Relaxed structures: I41md NbAs(001) on Fm-3m TaC(100)

4 cells of NbAs(001) on 5 of TaC(100), with [100] along [01-3]; the film is strained by +2.0% and +2.0% in the plane and −1.7% along its normal. The learned potential PET-MAD placed the film on the substrate, for up to three pairs of terminations. DFT then relaxed up to 6 Å on each side of the interface, with the rest of the substrate held and the rest of the film rigid, and the same atoms of each slab alone.

The interface (16 As, 30 C, 16 Nb and 30 Ta atoms), relaxed in r2SCAN+rVV10:
92
Lattice="3.1504 6.3008 0 -6.3008 3.1504 0 0 0 36" pbc="T T F"
C -6.297 3.153 6.525
C -3.147 3.153 6.525
C 0.004 3.153 6.525
C -3.147 6.303 6.525
C 0.004 6.303 6.525
Ta -1.571 1.579 6.747
Ta -4.721 4.73 6.747
Ta -1.571 4.73 6.747
Ta 1.579 4.73 6.747
Ta -1.571 7.88 6.747
C -1.575 1.576 8.805
C -4.725 4.726 8.805
C -1.575 4.726 8.805
C 1.576 4.726 8.805
C -1.574 7.876 8.805
Ta 0 0 8.884
Ta -3.15 3.15 8.884
Ta 0 3.15 8.884
Ta -3.15 6.301 8.884
Ta 0 6.301 8.884
C 0 0 11.056
Ta -1.575 1.575 11.056
C -3.15 3.15 11.056
C 0 3.15 11.056
Ta -4.726 4.726 11.056
Ta -1.575 4.726 11.056
Ta 1.575 4.726 11.056
C -3.15 6.301 11.056
C 0 6.301 11.056
Ta -1.575 7.876 11.056
C -1.574 1.576 13.293
Ta -6.299 3.15 13.285
Ta -0.001 3.148 13.285
Ta -3.151 3.154 13.284
C -4.728 4.726 13.268
C -1.573 4.726 13.278
C 1.573 4.728 13.278
Ta -3.15 6.302 13.294
Ta 0.002 6.307 13.286
C -1.572 7.878 13.268
Ta -1.574 1.579 15.495
C -3.144 3.162 15.48
C -0.013 3.154 15.526
Ta -4.772 4.742 15.477
Ta -1.554 4.744 15.512
Ta 1.557 4.713 15.514
C -3.149 6.304 15.463
C 0.016 6.304 15.524
C 3.146 6.295 15.481
Ta -1.527 7.865 15.477
Ta -3.202 3.308 17.6
Ta -3.148 6.303 17.553
Ta -3.096 9.3 17.602
Ta -0.057 3.158 17.686
Ta 0.064 6.306 17.685
C -4.792 4.725 17.789
C 1.579 4.666 17.811
C -1.574 4.795 17.809
C -1.506 7.883 17.79
C -1.571 1.582 18.133
Nb -0.053 1.065 19.995
Nb -3.064 2.129 20.003
Nb 1.597 4.005 19.956
Nb -1.572 5.502 19.956
As -3.908 4.712 20.882
As -2.365 7.942 20.883
As -0.817 3.268 20.983
As 0.85 6.232 20.987
Nb -1.56 1.602 22.921
Nb -4.711 3.177 22.863
Nb 0.014 4.751 22.931
Nb -3.136 6.327 22.857
As 0.809 2.382 23.821
As -2.359 3.971 23.833
As 2.388 5.534 23.834
As -0.779 7.123 23.821
Nb -0.772 3.177 25.769
Nb -3.923 4.753 25.769
Nb 0.803 6.328 25.769
Nb -2.347 7.903 25.769
As 0.015 0.814 26.712
As -3.136 2.389 26.712
As 1.59 3.965 26.712
As -1.56 5.54 26.712
Nb 0.799 2.393 28.698
Nb -2.351 3.968 28.698
Nb 2.374 5.544 28.698
Nb -0.776 7.119 28.698
As -1.566 1.605 29.602
As -4.716 3.18 29.602
As 0.009 4.755 29.602
As -3.141 6.331 29.602

The strained slab of I41md NbAs(001) alone (16 As and 16 Nb atoms), relaxed in r2SCAN+rVV10:
32
Lattice="3.1504 6.3008 0 -6.3008 3.1504 0 0 0 23.04" pbc="T T F"
As -0.905 3.506 6.447
As -2.481 8.231 6.446
Nb -0.042 1.195 7.26
Nb -3.264 2.622 7.26
Nb 1.463 4.197 7.26
Nb -1.618 5.922 7.26
As -3.943 5.02 7.872
As 0.782 6.596 7.872
Nb -1.117 1.587 9.818
Nb -4.23 3.238 9.816
Nb 0.496 4.813 9.816
Nb -2.692 6.313 9.818
As -1.849 3.969 10.709
As -3.425 8.695 10.709
As 1.205 2.442 10.761
As -0.371 7.168 10.761
Nb -0.31 3.2 12.698
Nb -3.46 4.775 12.698
Nb 1.265 6.351 12.698
Nb -1.885 7.926 12.698
As -2.673 2.412 13.641
As -5.824 3.987 13.641
As -1.098 5.562 13.641
As -4.248 7.138 13.641
Nb -1.889 3.991 15.627
Nb -5.04 5.566 15.627
Nb -0.314 7.142 15.627
Nb -3.464 8.717 15.627
As -1.104 1.628 16.531
As -4.254 3.203 16.531
As 0.471 4.778 16.531
As -2.679 6.354 16.531
